Relaxed structures: P4/mbm Mo3B2(110) on P6222 CrSi2(10-10)

2 cells of Mo3B2(110) on 2 of CrSi2(10-10), with [001] along [0001]; the film is strained by +2.6% and +0.4% in the plane and −1.0% along its normal. The learned potential PET-MAD placed the film on the substrate, for up to three pairs of terminations. DFT then relaxed up to 6 Å on each side of the interface, with the rest of the substrate held and the rest of the film rigid, and the same atoms of each slab alone.

The interface (24 B, 36 Cr, 36 Mo and 72 Si atoms), relaxed in r2SCAN+rVV10:
168
Lattice="0 6.3101 0 -8.7215 0 0 0 0 48" pbc="T T F"
Cr -7.612 0.028 6.694
Cr -3.251 0.028 6.694
Si -6.576 2.088 7.101
Si -2.215 2.088 7.101
Si -5.408 0.008 7.64
Si -1.047 0.008 7.64
Si -7.829 4.188 7.6
Si -3.469 4.188 7.6
Cr -4.383 2.137 8.456
Cr -0.023 2.137 8.456
Si -7.596 6.266 8.998
Si -3.236 6.266 8.998
Si -5.481 4.228 9.074
Si -1.12 4.228 9.074
Si -6.55 2.101 9.614
Si -2.189 2.101 9.614
Cr -7.633 4.21 10.347
Cr -3.273 4.21 10.347
Cr -5.445 6.309 10.329
Cr -1.084 6.309 10.329
Si -4.366 2.105 10.924
Si -0.005 2.105 10.924
Si -7.638 0.006 11.547
Si -3.277 0.006 11.547
Si -5.443 4.206 11.57
Si -1.082 4.206 11.57
Cr -6.541 2.103 12.198
Cr -2.18 2.103 12.198
Si -5.448 0 12.825
Si -1.087 0 12.825
Si -7.635 4.207 12.825
Si -3.274 4.207 12.825
Si -4.361 2.103 13.453
Si 0 2.103 13.453
Cr -7.631 0 14.086
Cr -3.271 0 14.086
Cr -5.451 4.207 14.086
Cr -1.09 4.207 14.086
Si -6.541 2.103 14.719
Si -2.18 2.103 14.719
Si -5.454 0 15.347
Si -1.093 0 15.347
Si -7.628 4.207 15.347
Si -3.267 4.207 15.347
Cr -4.361 2.103 15.974
Cr 0 2.103 15.974
Si -7.628 0 16.602
Si -3.267 0 16.602
Si -5.454 4.207 16.602
Si -1.093 4.207 16.602
Si -6.541 2.103 17.23
Si -2.18 2.103 17.23
Cr -5.451 0 17.863
Cr -1.09 0 17.863
Cr -7.631 4.207 17.863
Cr -3.271 4.207 17.863
Si -4.361 2.103 18.496
Si 0 2.103 18.496
Si -7.635 0 19.123
Si -3.274 0 19.123
Si -5.448 4.207 19.123
Si -1.087 4.207 19.123
Cr -6.541 2.103 19.751
Cr -2.18 2.103 19.751
Si -5.448 0 20.378
Si -1.087 0 20.378
Si -7.635 4.207 20.378
Si -3.274 4.207 20.378
Si -4.361 2.103 21.006
Si 0 2.103 21.006
Cr -7.631 0 21.639
Cr -3.271 0 21.639
Cr -5.451 4.207 21.639
Cr -1.09 4.207 21.639
Si -6.541 2.103 22.272
Si -2.18 2.103 22.272
Si -5.454 0 22.9
Si -1.093 0 22.9
Si -7.628 4.207 22.9
Si -3.267 4.207 22.9
Cr -8.721 2.11 23.495
Cr -4.361 2.107 23.52
Si -7.634 0.018 24.131
Si -3.266 0.019 24.154
Si -5.455 4.186 24.159
Si -1.089 4.195 24.158
Si -6.582 2.1 24.809
Si -2.144 2.107 24.801
Cr -1.083 0.038 25.402
Cr -7.637 4.201 25.376
Cr -3.264 4.197 25.398
Cr -5.464 6.306 25.399
Si -4.373 2.112 26.095
Si -8.72 2.151 26.398
Si -7.624 6.281 26.588
Si -3.304 6.266 26.637
Si -5.569 4.21 26.709
Si -0.977 4.362 26.66
Cr -2.249 2.007 27.328
Cr -6.497 2.022 27.354
Si -3.332 4.135 27.904
Si -5.446 6.295 28.045
Si -1.511 6.128 28.437
Si -4.265 1.965 28.658
Cr -1.164 3.509 28.797
Si -7.688 4.145 28.986
Si -7.997 1.289 29.065
Cr -5.386 4.184 29.125
B -6.604 2.629 29.898
B -6.712 5.791 29.906
Mo -2.46 1.286 30.403
Mo -2.567 4.418 30.456
Mo -0.172 5.879 30.621
Mo -0.163 2.76 30.906
Mo -4.613 6 30.893
Mo -4.596 2.767 31.027
Mo -6.722 1.13 31.639
Mo -6.77 4.324 31.683
B -2.386 2.808 32.105
B -2.396 5.985 32.092
Mo -0.892 1.175 32.996
Mo -0.908 4.369 33.008
B -7.786 5.91 33.022
Mo -3.908 1.207 33.095
B -7.759 2.752 33.064
B -5.786 2.756 33.093
Mo -3.926 4.381 33.064
B -5.762 5.902 33.064
B -2.386 2.782 33.983
B -2.392 5.94 33.981
Mo -6.778 1.172 34.48
Mo -6.777 4.346 34.504
Mo -0.231 2.771 35.135
Mo -0.231 5.925 35.138
Mo -4.584 2.781 35.164
Mo -4.583 5.931 35.166
Mo -2.402 1.2 35.797
Mo -2.402 4.355 35.797
B -6.763 2.776 36.3
B -6.763 5.931 36.3
Mo -8.258 1.2 37.217
Mo -5.271 1.197 37.216
B -3.381 2.777 37.247
B -1.422 2.778 37.248
Mo -8.258 4.355 37.217
Mo -5.271 4.352 37.216
B -3.381 5.932 37.247
B -1.422 5.933 37.248
B -6.762 2.776 38.189
B -6.762 5.931 38.189
Mo -2.404 1.199 38.687
Mo -2.404 4.354 38.687
Mo -4.549 2.776 39.363
Mo -0.256 2.777 39.362
Mo -4.549 5.931 39.363
Mo -0.256 5.931 39.362
Mo -6.764 1.199 40.02
Mo -6.764 4.354 40.02
B -2.406 2.773 40.603
B -2.406 5.928 40.603
Mo -4.048 1.194 41.281
Mo -0.762 1.198 41.278
B -7.735 2.775 41.344
B -5.795 2.778 41.348
Mo -4.048 4.349 41.281
Mo -0.762 4.353 41.278
B -7.735 5.93 41.344
B -5.795 5.933 41.348

The strained slab of P4/mbm Mo3B2(110) alone (24 B and 36 Mo atoms), relaxed in r2SCAN+rVV10:
60
Lattice="0 6.3101 0 -8.7215 0 0 0 0 25.6" pbc="T T F"
B -6.77 2.793 7.182
B -6.77 5.948 7.182
Mo -2.41 1.216 7.596
Mo -2.409 4.371 7.596
Mo -4.63 2.793 7.887
Mo -0.187 2.793 7.888
Mo -4.63 5.948 7.887
Mo -0.187 5.948 7.888
Mo -6.769 1.215 8.715
Mo -6.769 4.37 8.715
B -2.408 2.793 9.163
B -2.408 5.948 9.163
Mo -3.939 1.215 10.062
Mo -0.877 1.215 10.062
B -7.794 2.793 10.1
B -5.744 2.793 10.1
Mo -3.939 4.37 10.062
Mo -0.877 4.37 10.062
B -7.794 5.948 10.1
B -5.744 5.948 10.1
B -2.408 2.793 11.006
B -2.408 5.948 11.006
Mo -6.769 1.215 11.528
Mo -6.769 4.37 11.528
Mo -4.581 2.793 12.195
Mo -0.236 2.793 12.195
Mo -4.581 5.948 12.195
Mo -0.236 5.948 12.195
Mo -2.409 1.216 12.83
Mo -2.409 4.371 12.83
B -6.769 2.792 13.333
B -6.769 5.947 13.333
Mo -8.264 1.216 14.25
Mo -5.277 1.213 14.249
Mo -8.264 4.371 14.25
Mo -5.277 4.369 14.249
B -3.388 2.793 14.28
B -1.429 2.794 14.28
B -3.388 5.948 14.28
B -1.429 5.949 14.28
B -6.769 2.793 15.222
B -6.769 5.948 15.222
Mo -2.41 1.215 15.719
Mo -2.41 4.371 15.719
Mo -4.555 2.792 16.395
Mo -0.263 2.793 16.395
Mo -4.555 5.947 16.395
Mo -0.263 5.948 16.395
Mo -6.771 1.215 17.052
Mo -6.771 4.37 17.052
B -2.413 2.79 17.636
B -2.413 5.945 17.636
Mo -4.054 1.21 18.314
Mo -0.768 1.214 18.31
Mo -4.054 4.365 18.314
Mo -0.768 4.369 18.31
B -7.742 2.792 18.377
B -5.801 2.794 18.381
B -7.742 5.947 18.377
B -5.801 5.949 18.381

The interface (24 B, 36 Cr, 36 Mo and 72 Si atoms), relaxed in r2SCAN+rVV10:
168
Lattice="0 6.3101 0 -8.7215 0 0 0 0 50.4" pbc="T T F"
Cr -7.612 0.028 7.509
Cr -3.251 0.028 7.509
Si -6.576 2.088 7.916
Si -2.215 2.088 7.916
Si -7.829 4.188 8.415
Si -3.469 4.188 8.415
Si -5.408 0.008 8.455
Si -1.047 0.008 8.455
Cr -4.383 2.137 9.27
Cr -0.023 2.137 9.27
Si -7.596 6.266 9.813
Si -3.236 6.266 9.813
Si -5.481 4.228 9.889
Si -1.12 4.228 9.889
Si -6.55 2.101 10.428
Si -2.189 2.101 10.428
Cr -5.445 6.309 11.144
Cr -1.084 6.309 11.144
Cr -7.633 4.21 11.162
Cr -3.273 4.21 11.162
Si -4.366 2.105 11.739
Si -0.005 2.105 11.739
Si -7.638 0.006 12.362
Si -3.277 0.006 12.362
Si -5.443 4.206 12.385
Si -1.082 4.206 12.385
Cr -6.541 2.103 13.013
Cr -2.18 2.103 13.013
Si -5.448 0 13.64
Si -1.087 0 13.64
Si -7.635 4.207 13.64
Si -3.274 4.207 13.64
Si -4.361 2.103 14.268
Si 0 2.103 14.268
Cr -7.631 0 14.901
Cr -3.271 0 14.901
Cr -5.451 4.207 14.901
Cr -1.09 4.207 14.901
Si -6.541 2.103 15.534
Si -2.18 2.103 15.534
Si -5.454 0 16.162
Si -1.093 0 16.162
Si -7.628 4.207 16.162
Si -3.267 4.207 16.162
Cr -4.361 2.103 16.789
Cr 0 2.103 16.789
Si -7.628 0 17.417
Si -3.267 0 17.417
Si -5.454 4.207 17.417
Si -1.093 4.207 17.417
Si -6.541 2.103 18.044
Si -2.18 2.103 18.044
Cr -5.451 0 18.678
Cr -1.09 0 18.678
Cr -7.631 4.207 18.678
Cr -3.271 4.207 18.678
Si -4.361 2.103 19.311
Si 0 2.103 19.311
Si -7.635 0 19.938
Si -3.274 0 19.938
Si -5.448 4.207 19.938
Si -1.087 4.207 19.938
Cr -6.541 2.103 20.566
Cr -2.18 2.103 20.566
Si -5.448 0 21.193
Si -1.087 0 21.193
Si -7.635 4.207 21.193
Si -3.274 4.207 21.193
Si -4.361 2.103 21.821
Si 0 2.103 21.821
Cr -7.631 0 22.454
Cr -3.271 0 22.454
Cr -5.451 4.207 22.454
Cr -1.09 4.207 22.454
Si -6.541 2.103 23.087
Si -2.18 2.103 23.087
Si -5.454 0 23.715
Si -1.093 0 23.715
Si -7.628 4.207 23.715
Si -3.267 4.207 23.715
Cr -8.718 2.111 24.328
Cr -4.363 2.106 24.322
Si -7.616 0.009 24.953
Si -3.263 0.014 24.96
Si -5.456 4.183 24.993
Si -1.087 4.183 24.999
Si -6.545 2.091 25.641
Si -2.192 2.102 25.632
Cr -5.439 0 26.181
Cr -1.082 0.003 26.156
Cr -7.622 4.184 26.237
Cr -3.266 4.199 26.175
Si -4.367 2.069 27.023
Si -0.058 2.105 27.043
Si -7.657 6.268 27.4
Si -5.288 4.327 27.542
Si -3.111 6.232 27.474
Si -1.234 4.346 27.6
Cr -6.571 1.989 28.168
Cr -2.232 2.081 28.158
Si -7.724 4.041 28.763
Si -6.006 6.245 29.273
Si -0.263 1.903 29.55
Si -4.412 1.797 29.574
Cr -5.582 3.928 29.784
Si -3.264 4.141 29.877
Si -2.385 0.244 30.021
Cr -0.986 4.418 29.999
Mo -6.946 1.576 31.168
Mo -7.103 4.764 31.279
Mo -4.653 6.257 31.474
Mo -0.431 0.03 31.661
Mo -4.735 3.087 31.812
Mo -0.407 3.111 31.802
Mo -2.565 1.486 32.479
Mo -2.578 4.647 32.465
B -6.925 0.013 32.9
B -6.945 3.127 32.898
Mo -5.446 1.503 33.846
Mo -5.454 4.705 33.83
B -3.594 6.256 33.782
B -1.583 6.256 33.837
Mo -8.44 1.538 33.898
B -3.548 3.113 33.872
B -1.613 3.11 33.871
Mo -8.469 4.707 33.893
B -6.928 3.116 34.788
B -6.938 6.274 34.785
Mo -2.592 1.53 35.309
Mo -2.593 4.713 35.321
Mo -4.758 3.121 35.944
Mo -4.752 6.271 35.94
Mo -0.407 3.124 35.954
Mo -0.406 6.284 35.955
Mo -6.939 1.544 36.596
Mo -6.939 4.699 36.596
B -2.578 3.12 37.099
B -2.578 6.275 37.099
Mo -4.074 1.538 38.048
Mo -1.086 1.546 38.046
B -7.928 3.121 38.047
B -5.952 3.122 38.047
Mo -4.074 4.693 38.048
Mo -1.086 4.702 38.046
B -7.928 6.276 38.047
B -5.952 6.277 38.047
B -2.579 3.12 38.985
B -2.579 6.276 38.985
Mo -6.941 1.543 39.506
Mo -6.941 4.698 39.506
Mo -4.757 3.119 40.148
Mo -0.4 3.12 40.148
Mo -4.757 6.274 40.148
Mo -0.4 6.274 40.148
Mo -2.579 1.544 40.831
Mo -2.579 4.699 40.831
B -6.94 3.117 41.211
B -6.94 6.272 41.211
B -3.516 3.12 42.149
B -3.516 6.275 42.149
Mo -8.426 1.54 42.203
Mo -5.457 1.537 42.202
B -1.643 3.123 42.153
Mo -8.426 4.695 42.203
Mo -5.457 4.692 42.202
B -1.643 6.278 42.153
B -6.941 3.117 42.916
B -6.941 6.272 42.916

The strained slab of P4/mbm Mo3B2(110) alone (24 B and 36 Mo atoms), relaxed in r2SCAN+rVV10:
60
Lattice="0 6.3101 0 -8.7215 0 0 0 0 25.6" pbc="T T F"
Mo -6.915 1.477 7.027
Mo -6.915 4.631 7.027
Mo -4.792 3.054 7.394
Mo -0.316 3.054 7.394
Mo -4.792 6.209 7.394
Mo -0.316 6.209 7.394
Mo -2.553 1.476 8.146
Mo -2.553 4.631 8.146
B -6.915 3.054 8.622
B -6.915 6.209 8.622
Mo -8.448 1.476 9.508
Mo -5.382 1.476 9.506
B -3.538 3.054 9.483
B -1.57 3.054 9.483
Mo -8.448 4.631 9.507
Mo -5.383 4.631 9.506
B -3.538 6.209 9.483
B -1.57 6.209 9.483
B -6.915 3.054 10.465
B -6.915 6.209 10.465
Mo -2.554 1.476 10.977
Mo -2.554 4.631 10.977
Mo -4.726 3.053 11.614
Mo -0.382 3.055 11.614
Mo -4.726 6.208 11.615
Mo -0.382 6.21 11.614
Mo -6.915 1.477 12.258
Mo -6.915 4.632 12.258
B -2.554 3.053 12.761
B -2.554 6.208 12.761
Mo -4.049 1.471 13.71
Mo -1.061 1.48 13.709
B -7.903 3.054 13.71
B -5.927 3.055 13.709
Mo -4.049 4.626 13.71
Mo -1.061 4.635 13.709
B -7.903 6.209 13.71
B -5.927 6.21 13.709
B -2.554 3.054 14.647
B -2.554 6.209 14.647
Mo -6.917 1.476 15.168
Mo -6.917 4.631 15.168
Mo -4.733 3.053 15.811
Mo -0.376 3.053 15.81
Mo -4.733 6.208 15.811
Mo -0.376 6.208 15.81
Mo -2.555 1.477 16.494
Mo -2.555 4.632 16.494
B -6.915 3.05 16.873
B -6.915 6.205 16.873
B -3.491 3.053 17.811
B -1.619 3.056 17.815
B -3.491 6.208 17.811
B -1.619 6.212 17.815
Mo -8.402 1.473 17.865
Mo -5.432 1.47 17.865
Mo -8.402 4.629 17.865
Mo -5.432 4.625 17.865
B -6.916 3.05 18.578
B -6.916 6.205 18.578

The interface (24 B, 36 Cr, 36 Mo and 72 Si atoms), relaxed in r2SCAN+rVV10:
168
Lattice="0 6.3101 0 -8.7215 0 0 0 0 48" pbc="T T F"
Cr -7.612 0.028 6.503
Cr -3.251 0.028 6.503
Si -6.576 2.088 6.911
Si -2.215 2.088 6.911
Si -5.408 0.008 7.45
Si -1.047 0.008 7.45
Si -7.829 4.188 7.41
Si -3.469 4.188 7.41
Cr -4.383 2.137 8.265
Cr -0.023 2.137 8.265
Si -7.596 6.266 8.808
Si -3.236 6.266 8.808
Si -5.481 4.228 8.883
Si -1.12 4.228 8.883
Si -6.55 2.101 9.423
Si -2.189 2.101 9.423
Cr -5.445 6.309 10.139
Cr -1.084 6.309 10.139
Cr -7.633 4.21 10.157
Cr -3.273 4.21 10.157
Si -4.366 2.105 10.734
Si -0.005 2.105 10.734
Si -7.638 0.006 11.357
Si -3.277 0.006 11.357
Si -5.443 4.206 11.38
Si -1.082 4.206 11.38
Cr -6.541 2.103 12.008
Cr -2.18 2.103 12.008
Si -5.448 0 12.635
Si -1.087 0 12.635
Si -7.635 4.207 12.635
Si -3.274 4.207 12.635
Si -4.361 2.103 13.263
Si 0 2.103 13.263
Cr -7.631 0 13.896
Cr -3.271 0 13.896
Cr -5.451 4.207 13.896
Cr -1.09 4.207 13.896
Si -6.541 2.103 14.529
Si -2.18 2.103 14.529
Si -5.454 0 15.157
Si -1.093 0 15.157
Si -7.628 4.207 15.157
Si -3.267 4.207 15.157
Cr -4.361 2.103 15.784
Cr 0 2.103 15.784
Si -7.628 0 16.412
Si -3.267 0 16.412
Si -5.454 4.207 16.412
Si -1.093 4.207 16.412
Si -6.541 2.103 17.039
Si -2.18 2.103 17.039
Cr -5.451 0 17.672
Cr -1.09 0 17.672
Cr -7.631 4.207 17.672
Cr -3.271 4.207 17.672
Si -4.361 2.103 18.306
Si 0 2.103 18.306
Si -7.635 0 18.933
Si -3.274 0 18.933
Si -5.448 4.207 18.933
Si -1.087 4.207 18.933
Cr -6.541 2.103 19.561
Cr -2.18 2.103 19.561
Si -5.448 0 20.188
Si -1.087 0 20.188
Si -7.635 4.207 20.188
Si -3.274 4.207 20.188
Si -4.361 2.103 20.816
Si 0 2.103 20.816
Cr -7.631 0 21.449
Cr -3.271 0 21.449
Cr -5.451 4.207 21.449
Cr -1.09 4.207 21.449
Si -6.541 2.103 22.082
Si -2.18 2.103 22.082
Si -5.454 0 22.71
Si -1.093 0 22.71
Si -7.628 4.207 22.71
Si -3.267 4.207 22.71
Cr -4.36 2.11 23.322
Cr 0.001 2.115 23.331
Si -5.454 4.192 23.949
Si -7.63 0.012 23.953
Si -3.258 0.012 23.955
Si -1.09 4.2 24.004
Si -6.567 2.104 24.62
Si -2.164 2.111 24.613
Cr -5.444 0.02 25.185
Cr -1.087 0.002 25.171
Cr -7.628 4.205 25.231
Cr -3.276 4.206 25.209
Si -4.341 2.098 25.882
Si -0.042 2.138 26.005
Si -5.45 4.254 26.407
Si -7.689 6.299 26.437
Si -3.214 6.282 26.471
Si -1.087 4.421 26.67
Cr -2.148 2.136 27.125
Cr -6.586 2.05 27.152
Si -5.597 6.305 27.818
Si -7.719 4.184 27.94
Si -3.28 4.195 27.912
Si -4.322 2.055 28.392
Si -0.084 2.03 28.57
Si -2.302 0.309 28.722
Cr -5.541 4.144 28.664
Cr -1.206 4.208 29.287
B -5.542 5.79 29.892
B -5.529 2.631 29.961
Mo -7.12 1.111 30.611
B -0.302 2.663 30.608
B -2.082 5.813 30.625
B -0.238 5.788 30.625
Mo -4.011 1.038 30.702
B -2.124 2.722 30.678
Mo -3.959 4.231 30.731
Mo -7.12 4.283 30.677
B -5.559 5.822 31.633
B -5.546 2.649 31.669
Mo -1.19 1.085 32.112
Mo -1.173 4.244 32.141
Mo -7.746 2.652 32.713
Mo -7.739 5.837 32.728
Mo -3.34 2.648 32.758
Mo -3.33 5.794 32.765
Mo -5.545 1.077 33.385
Mo -5.554 4.236 33.416
B -1.175 2.662 33.919
B -1.175 5.809 33.922
Mo -8.382 1.083 34.844
B -6.517 2.656 34.843
B -4.569 2.659 34.849
B -6.52 5.81 34.845
B -4.566 5.81 34.846
Mo -2.699 1.079 34.855
Mo -8.387 4.235 34.854
Mo -2.683 4.234 34.858
B -1.177 2.657 35.806
B -1.177 5.812 35.806
Mo -5.539 1.079 36.309
Mo -5.539 4.234 36.309
Mo -7.73 2.657 36.947
Mo -3.348 2.654 36.947
Mo -7.73 5.812 36.947
Mo -3.348 5.809 36.947
Mo -1.177 1.08 37.592
Mo -1.177 4.235 37.592
B -5.539 2.654 38.104
B -5.539 5.809 38.104
Mo -7.09 1.077 39.062
Mo -3.989 1.077 39.062
B -2.153 2.655 39.069
B -0.201 2.656 39.071
Mo -7.09 4.232 39.062
Mo -3.989 4.231 39.062
B -2.153 5.811 39.069
B -0.201 5.811 39.071
B -5.537 2.653 39.957
B -5.537 5.808 39.957
Mo -1.178 1.079 40.418
Mo -1.178 4.234 40.418
Mo -3.393 2.655 41.145
Mo -3.393 5.81 41.145
Mo -7.677 2.652 41.15
Mo -7.677 5.808 41.15
Mo -5.547 1.076 41.546
Mo -5.547 4.231 41.546

The strained slab of P4/mbm Mo3B2(110) alone (24 B and 36 Mo atoms), relaxed in r2SCAN+rVV10:
60
Lattice="0 6.3101 0 -8.7215 0 0 0 0 25.6" pbc="T T F"
B -5.486 2.698 7
B -5.486 5.853 7
Mo -6.979 1.12 7.696
Mo -3.994 1.121 7.696
B -2.059 2.699 7.749
B -0.192 2.699 7.748
Mo -6.979 4.275 7.696
Mo -3.994 4.276 7.696
B -2.059 5.854 7.749
B -0.192 5.854 7.748
B -5.486 2.698 8.716
B -5.486 5.853 8.716
Mo -1.125 1.121 9.121
Mo -1.125 4.276 9.121
Mo -7.677 2.699 9.774
Mo -3.295 2.698 9.774
Mo -7.677 5.854 9.774
Mo -3.295 5.853 9.774
Mo -5.486 1.121 10.417
Mo -5.486 4.276 10.417
B -1.125 2.698 10.939
B -1.125 5.853 10.939
Mo -8.341 1.121 11.885
Mo -2.631 1.12 11.885
B -6.46 2.698 11.882
B -4.512 2.698 11.882
Mo -8.341 4.276 11.885
Mo -2.631 4.275 11.885
B -6.46 5.854 11.882
B -4.512 5.853 11.882
B -1.125 2.699 12.839
B -1.125 5.854 12.839
Mo -5.486 1.121 13.342
Mo -5.486 4.277 13.342
Mo -7.677 2.699 13.98
Mo -3.295 2.696 13.98
Mo -7.677 5.854 13.98
Mo -3.295 5.851 13.98
Mo -1.124 1.123 14.625
Mo -1.124 4.278 14.625
B -5.487 2.696 15.137
B -5.487 5.851 15.137
Mo -7.037 1.12 16.095
Mo -3.936 1.119 16.095
B -2.101 2.698 16.102
B -0.148 2.699 16.104
Mo -7.037 4.275 16.095
Mo -3.936 4.274 16.095
B -2.101 5.853 16.102
B -0.148 5.854 16.104
B -5.484 2.696 16.99
B -5.484 5.851 16.99
Mo -1.126 1.121 17.451
Mo -1.126 4.276 17.451
Mo -7.624 2.695 18.183
Mo -3.34 2.697 18.178
Mo -7.624 5.85 18.183
Mo -3.34 5.852 18.178
Mo -5.494 1.119 18.579
Mo -5.494 4.274 18.579
